Relaxed surfaces of O6Ba2Ru (Fm-3m)

Miller indices refer to the conventional cell with roughly a = 8.2 Å. A slab's termination, or an adsorbate's site, needn't be the most stable one. Unless it was free, the lattice is the bulk crystal's, which may come from another functional.

A (210) slab (24 Ba, 72 O and 12 Ru atoms), relaxed in r2SCAN:
108
Lattice="9.9836 0 0 -3.3279 14.8826 0 0 0 26.7365" pbc="T T F"
O 9.44 1.833 6.901
O 4.978 14.175 6.865
O -2.092 14.425 6.928
Ru 9.711 0.179 7.338
O 5.952 1.828 8.111
O -0.725 9.338 8.103
O 3.374 2.91 8.819
O 2.75 8.37 8.849
O 6.638 10.344 8.789
O 9.591 0.203 9.118
Ba 8.191 3.039 9.13
Ba 1.458 10.605 9.085
Ba 0.33 6.998 9.21
Ba 3.337 14.27 9.196
O 3.077 7.157 9.404
Ru -1.838 9.736 9.447
Ru 4.868 2.256 9.458
O 4.316 0.546 9.687
O 5.719 3.849 9.74
O 7.727 8.001 9.667
O -1.017 11.355 9.692
O 0.77 4.195 9.825
O 3.983 11.648 9.793
O 6.6 1.536 10.543
O 8.572 5.235 10.568
Ba 4.927 8.889 10.608
O -0.074 9.1 10.575
O 1.818 12.644 10.705
Ba 1.738 1.507 10.822
Ba 3.399 5.025 10.822
Ba 6.68 12.53 10.821
O 7.528 9.971 11.225
O 4.273 2.48 11.267
O 9.316 2.764 11.494
Ru 0.025 4.505 11.53
O 2.653 10.158 11.484
O 0.899 6.145 11.641
Ru 3.345 11.87 11.567
O 4.226 13.519 11.593
O 5.754 6.363 11.661
O -0.982 13.807 11.671
O 4.862 11.146 12.332
Ba 4.947 0.019 12.429
Ba 6.617 3.592 12.445
O 1.524 3.778 12.372
Ba -1.654 7.534 12.375
Ba -0.08 11.149 12.425
O -3.174 14.798 12.489
O 3.493 7.357 12.64
O -0.902 4.835 13.062
O 2.494 12.231 13.124
Ru 5.052 6.701 13.342
O 5.812 8.396 13.316
O 2.351 0.984 13.384
O 4.305 4.969 13.353
O -2.484 12.44 13.42
Ru -1.724 14.135 13.395
O 0.834 8.605 13.612
O 7.557 1.118 13.675
O -0.165 13.478 14.096
O 6.501 6.038 14.248
Ba 0.039 2.361 14.292
Ba 1.708 5.934 14.307
Ba 3.408 9.687 14.312
O 5.132 2.175 14.365
O -1.534 9.69 14.405
Ba 4.982 13.301 14.362
O 4.309 7.029 15.065
O -0.899 7.317 15.143
O -2.426 14.473 15.075
O 2.429 14.691 15.095
Ru 6.631 1.448 15.206
O 7.323 3.189 15.242
Ru -0.017 8.966 15.17
O 0.675 10.678 15.253
O 2.382 3.473 15.47
O 5.783 10.865 15.511
Ba 3.256 0.928 15.915
Ba 4.917 4.446 15.915
Ba 6.632 8.306 15.915
O 1.51 8.192 16.031
Ba -1.599 11.947 16.129
O 8.068 0.719 16.169
O 0.056 4.418 16.193
O 3.402 11.735 16.162
O 5.886 1.758 16.912
O -0.655 9.188 16.944
O 0.937 2.104 16.996
O 2.339 5.407 17.05
O 4.345 9.481 17.045
O 5.584 12.835 17.069
Ru 1.787 3.697 17.279
Ru 5.166 11.1 17.29
O 0.251 13.678 17.333
Ba -0.009 6.565 17.541
Ba 2.998 13.837 17.526
Ba 8.448 2.914 17.607
O 7.049 5.75 17.619
Ba 1.87 10.231 17.652
O 3.282 3.043 17.917
O 6.673 10.492 17.948
O 0.578 12.465 17.888
O 0.703 4.125 18.626
O 4.053 11.497 18.634
Ru 6.928 5.774 19.398
O 7.199 4.12 19.836
O 5.419 6.41 19.809
O 8.333 6.66 19.871

A (210) slab (24 Ba, 72 O and 12 Ru atoms), relaxed in r2SCAN:
108
Lattice="9.9836 0 0 -3.3279 14.8826 0 0 0 26.7365" pbc="T T F"
O -2.119 14.427 6.841
O 9.446 1.836 6.891
O 4.985 14.154 6.862
Ru 9.703 0.183 7.327
O 5.947 1.83 8.106
O -0.729 9.339 8.094
O 3.365 2.911 8.82
O 2.734 8.367 8.845
O 6.633 10.342 8.786
O 9.615 0.193 9.103
Ba 8.184 3.05 9.126
Ba 1.453 10.614 9.086
Ba 0.315 6.993 9.205
Ba 3.333 14.269 9.198
O 3.075 7.158 9.386
Ru -1.841 9.733 9.438
Ru 4.863 2.258 9.452
O 4.314 0.547 9.68
O 5.712 3.852 9.731
O 7.719 7.999 9.661
O -1.025 11.353 9.689
O 0.765 4.194 9.824
O 3.99 11.651 9.798
O 6.597 1.541 10.535
O 8.56 5.237 10.575
Ba 4.928 8.892 10.616
O -0.079 9.098 10.562
O 1.813 12.646 10.712
Ba 1.737 1.508 10.828
Ba 3.396 5.026 10.826
Ba 6.679 12.524 10.824
O 7.526 9.967 11.222
O 4.27 2.481 11.262
O 9.311 2.762 11.481
Ru 0.021 4.503 11.529
O 2.642 10.164 11.473
O 0.888 6.147 11.633
Ru 3.347 11.871 11.571
O 4.221 13.526 11.591
O 5.747 6.369 11.658
O -0.982 13.806 11.673
O 4.861 11.142 12.337
Ba 4.949 0.019 12.432
Ba 6.614 3.592 12.443
O 1.521 3.779 12.374
Ba -1.657 7.534 12.373
Ba -0.078 11.148 12.422
O -3.175 14.8 12.494
O 3.49 7.362 12.639
O -0.897 4.821 13.068
O 2.504 12.227 13.133
Ru 5.05 6.703 13.342
O 5.813 8.398 13.316
O 2.355 0.983 13.386
O 4.301 4.97 13.351
O -2.485 12.437 13.421
Ru -1.723 14.133 13.395
O 0.823 8.609 13.603
O 7.553 1.132 13.668
O -0.163 13.473 14.097
O 6.503 6.036 14.242
Ba 0.042 2.361 14.293
Ba 1.707 5.934 14.305
Ba 3.405 9.688 14.315
O 5.134 2.174 14.362
O -1.533 9.693 14.399
Ba 4.985 13.302 14.363
O 4.31 7.03 15.064
O -0.893 7.31 15.145
O -2.419 14.467 15.078
O 2.439 14.689 15.104
Ru 6.635 1.45 15.207
Ru -0.019 8.964 15.166
O 7.328 3.191 15.255
O 0.686 10.672 15.264
O 2.386 3.472 15.474
O 5.785 10.869 15.515
Ba 3.26 0.927 15.911
Ba 4.918 4.445 15.909
Ba 6.632 8.311 15.913
O 1.515 8.19 16.025
Ba -1.601 11.944 16.12
O 8.079 0.716 16.161
O 0.059 4.412 16.202
O 3.407 11.738 16.175
O 5.891 1.759 16.912
O -0.662 9.185 16.938
O 0.944 2.101 17.006
O 4.353 9.482 17.048
O 2.341 5.406 17.056
O 5.593 12.836 17.076
Ru 1.793 3.695 17.284
Ru 5.169 11.103 17.298
O 0.253 13.678 17.351
Ba -0.005 6.567 17.538
Ba 3.013 13.843 17.531
Ba 8.456 2.903 17.611
O 7.024 5.76 17.633
Ba 1.875 10.222 17.651
O 3.291 3.042 17.917
O 0.594 12.469 17.892
O 6.678 10.494 17.951
O 0.709 4.123 18.631
O 4.056 11.497 18.642
Ru 6.936 5.77 19.409
O 7.193 4.117 19.845
O 5.446 6.409 19.895
O 8.327 6.682 19.874

A (531) slab (16 Ba, 48 O and 8 Ru atoms), relaxed in r2SCAN with the first 28 atoms held:
72
Lattice="9.9836 0 0 -1.6639 9.8439 0 0 0 26.3261" pbc="T T F"
Ru 4.992 7.594 11.096
O -0.755 5.7 11.281
Ba 4.992 0.844 11.441
O 4.237 5.936 11.409
O 0.155 0.791 11.537
O 6.501 7.084 12.034
Ba 1.664 7.031 12.13
O 2.419 1.939 12.162
O 7.41 2.175 12.29
Ru 1.664 0.281 12.474
O 4.237 8.232 12.658
Ba 0 3.375 12.819
O -0.755 8.467 12.787
O 5.146 3.323 12.915
O 1.509 9.615 13.411
O 7.41 4.471 13.54
Ba 6.656 9.563 13.508
O 2.419 4.706 13.668
Ru 6.656 2.813 13.852
O 0.909 0.919 14.036
O 5.901 1.154 14.164
Ba 4.992 5.906 14.196
O 0.155 5.854 14.293
O 8.165 2.302 14.789
Ba 3.328 2.25 14.885
O 2.419 7.002 14.917
O 7.41 7.237 15.045
Ru 1.664 5.344 15.23
O 5.243 1.244 6.925
O 5.433 4.225 7.7
O 9.218 0.961 7.828
Ru 5.217 2.552 8.044
O 0.962 4.302 8.126
Ba 5.451 9.374 8.281
O 8.088 9.616 8.255
O 8.485 5.628 8.815
O 3.762 2.528 9.085
Ba 3.261 5.534 9.053
O 6.37 2.035 9.31
Ba 1.235 1.819 9.413
O 0.817 6.643 9.438
Ru 0.015 5 9.466
O 5.751 6.949 9.474
O 9.222 3.457 10.035
O 3.532 8.155 10.041
Ba 8.441 7.945 10.311
O 1.475 4.512 10.641
O 5.791 9.279 10.776
Ba 6.888 4.573 10.882
O 0.746 9.498 10.86
Ba -0.233 8.364 15.444
O 5.91 3.44 15.466
O 0.865 3.658 15.551
O 5.181 8.426 15.685
Ba 8.198 4.992 16.015
O 3.124 4.783 16.285
O 7.418 9.481 16.292
Ba 7.085 1.274 16.913
O 0.905 5.989 16.852
O 5.839 6.294 16.888
Ru 6.641 7.938 16.86
O 1.95 1.059 17.016
O 4.558 0.566 17.241
Ba 3.395 7.404 17.273
O 8.154 7.31 17.511
Ba 1.205 3.564 18.045
O 8.551 3.321 18.072
O 5.694 8.636 18.2
Ru 3.102 0.542 18.282
O 9.085 2.133 18.498
O 1.222 8.713 18.626
O 3.077 1.849 19.401

A (331) slab (12 Ba, 36 O and 6 Ru atoms), relaxed in r2SCAN:
54
Lattice="5.764 0 0 2.882 12.5624 0 0 0 26.3463" pbc="T T F"
O 2.882 6.08 6.749
O 2.882 3.071 7.527
Ru 2.882 4.747 7.84
O 0.664 0.381 7.989
O 5.1 0.381 7.989
Ba 5.764 7.019 8.012
Ba 5.764 2.734 9.112
O 1.591 5.076 9.093
O 4.173 5.076 9.093
O 4.387 8.742 9.157
O 7.141 8.742 9.157
Ba 2.882 10.893 9.633
O 5.764 10.815 9.989
Ru 5.764 9.072 10.488
O 5.764 7.225 10.673
O 1.379 1.283 10.817
O 4.385 1.283 10.817
Ba 2.882 7.154 10.912
O 5.764 3.213 11.754
O 4.46 9.282 11.759
O 7.068 9.282 11.759
Ba 2.882 3.278 12.029
Ru 5.764 1.296 12.068
O 2.882 12.039 12.118
Ba 5.764 11.898 12.536
O 1.619 5.736 12.915
O 4.145 5.736 12.915
O 1.263 1.536 13.431
O 4.501 1.536 13.431
Ba 5.764 7.937 13.811
O 2.882 7.796 14.228
Ba 5.764 3.995 14.317
Ru 2.882 5.977 14.278
O 2.882 4.06 14.592
O 4.46 10.553 14.587
O 7.068 10.553 14.587
Ba 5.764 0.119 15.434
O 1.503 5.99 15.529
O 4.261 5.99 15.529
O 2.882 0.048 15.673
Ru 5.764 10.763 15.858
O 5.764 9.02 16.357
Ba 2.882 8.942 16.713
Ba 2.882 4.539 17.235
O 4.387 11.094 17.19
O 7.141 11.094 17.19
O 1.291 2.197 17.253
O 4.473 2.197 17.253
Ba 2.882 0.254 18.334
O 2.218 6.892 18.358
O 3.546 6.892 18.358
Ru 5.764 2.526 18.506
O 5.764 4.202 18.819
O 5.764 1.193 19.598

A (331) slab (12 Ba, 36 O and 6 Ru atoms), relaxed in r2SCAN:
54
Lattice="5.764 0 0 2.882 12.5624 0 0 0 26.3463" pbc="T T F"
O 2.882 6.065 6.798
O 2.882 3.063 7.591
O 0.663 0.354 7.891
O 5.101 0.354 7.891
Ru 2.882 4.745 7.913
Ba 5.764 7.052 8.027
Ba 5.764 2.672 9.108
O 1.557 5.066 9.113
O 4.207 5.066 9.113
O 4.384 8.779 9.159
O 7.144 8.779 9.159
Ba 2.882 10.942 9.677
O 5.764 10.863 9.986
Ru 5.764 9.12 10.481
O 5.764 7.268 10.686
O 1.373 1.243 10.829
O 4.391 1.243 10.829
Ba 2.882 7.213 10.949
O 5.764 3.201 11.748
O 4.459 9.332 11.755
O 7.069 9.332 11.755
Ba 2.882 3.267 12.022
Ru 5.764 1.3 12.094
O 2.882 12.043 12.206
Ba 5.764 11.903 12.56
O 1.611 5.714 12.9
O 4.153 5.714 12.9
O 1.271 1.559 13.446
O 4.493 1.559 13.446
Ba 5.764 7.932 13.786
O 2.882 7.792 14.14
Ba 5.764 4.006 14.324
Ru 2.882 5.973 14.252
O 2.882 4.072 14.599
O 4.459 10.503 14.591
O 7.069 10.503 14.591
Ba 5.764 0.06 15.398
O 1.509 6.03 15.518
O 4.255 6.03 15.518
O 2.882 0.005 15.661
Ru 5.764 10.716 15.865
O 5.764 8.972 16.36
Ba 2.882 8.893 16.67
O 1.325 2.207 17.234
O 4.439 2.207 17.234
Ba 2.882 4.601 17.238
O 4.384 11.056 17.187
O 7.144 11.056 17.187
Ba 2.882 0.221 18.319
Ru 5.764 2.528 18.433
O 2.219 6.919 18.456
O 3.545 6.919 18.456
O 5.764 4.21 18.755
O 5.764 1.208 19.549

A (111) slab (6 Ba, 18 O and 3 Ru atoms), relaxed in r2SCAN:
27
Lattice="5.764 0 0 -2.882 4.9918 0 0 0 27.5657" pbc="T T F"
O 0 1.545 7.988
O -1.544 4.219 7.988
O 1.544 4.219 7.988
Ba 2.882 1.664 8.16
Ru 0 0 8.933
O 1.292 0.746 10.095
O 4.472 0.746 10.095
O 2.882 3.5 10.095
Ba 0 3.328 10.325
Ba 0 0 12.548
O -1.306 2.574 12.715
O 1.306 2.574 12.715
O 0 4.836 12.715
Ru 0 3.328 13.783
O 0 1.82 14.851
O -1.306 4.082 14.851
O 1.306 4.082 14.851
Ba 2.882 1.664 15.018
Ba 0 3.328 17.24
O 1.59 0.918 17.47
O 4.174 0.918 17.47
O 2.882 3.156 17.47
Ru 2.882 1.664 18.632
Ba 0 0 19.406
O 2.882 0.119 19.578
O 1.544 2.437 19.578
O 4.22 2.437 19.578

A (221) slab (16 Ba, 48 O and 8 Ru atoms), relaxed in r2SCAN:
72
Lattice="5.764 0 0 0 17.292 0 0 0 27.7747" pbc="T T F"
O 1.435 1.532 7.882
O 4.329 1.532 7.882
O 0 3.634 8.566
Ru 0 1.861 8.84
Ba 2.882 3.827 8.78
O 1.529 6.258 9.318
O 4.235 6.258 9.318
O 0 0.288 9.711
O 2.882 8.489 9.798
Ba 2.882 0.293 9.979
Ba 0 8.55 10.044
O 1.304 2.371 10.334
O 4.46 2.371 10.334
Ru 2.882 6.792 10.416
O 1.338 11.077 10.558
O 4.426 11.077 10.558
Ba 0 4.708 11.216
O 2.882 5.045 11.154
O 0 13.311 11.225
Ba 2.882 13.368 11.43
O 1.602 7.237 11.72
O 4.162 7.237 11.72
Ru 0 11.559 11.662
O 1.639 15.888 11.827
O 4.125 15.888 11.827
O 0 9.822 12.406
Ba 0 1.036 12.453
O 2.882 0.824 12.641
Ba 2.882 9.586 12.689
O 1.296 11.961 13.005
O 4.468 11.961 13.005
Ru 2.882 16.334 13.147
O 1.366 3.456 13.473
O 4.398 3.456 13.473
Ba 2.882 5.833 13.804
O 2.882 14.598 13.816
O 0 5.576 13.958
Ba 0 14.341 13.971
O 1.516 16.718 14.302
O 4.248 16.718 14.302
Ru 0 3.84 14.628
O 1.586 8.213 14.77
O 4.178 8.213 14.77
O 0 2.058 15.134
Ba 0 10.588 15.086
Ba 2.882 1.846 15.322
O 2.882 10.352 15.369
O 1.243 4.286 15.948
O 4.521 4.286 15.948
Ru 2.882 8.615 16.113
O 1.28 12.938 16.055
O 4.484 12.938 16.055
Ba 0 6.806 16.345
O 2.882 6.863 16.549
O 0 15.129 16.621
Ba 2.882 15.466 16.559
O 1.544 9.098 17.217
O 4.22 9.098 17.217
O 1.578 0.511 17.44
O 4.186 0.511 17.44
Ru 0 13.382 17.359
Ba 2.882 11.624 17.731
Ba 0 2.589 17.796
O 0 11.685 17.977
O 2.882 2.594 18.063
O 1.353 13.916 18.456
O 4.411 13.916 18.456
Ru 2.882 1.021 18.935
Ba 0 16.347 18.995
O 2.882 16.54 19.209
O 1.447 1.35 19.893
O 4.317 1.35 19.893
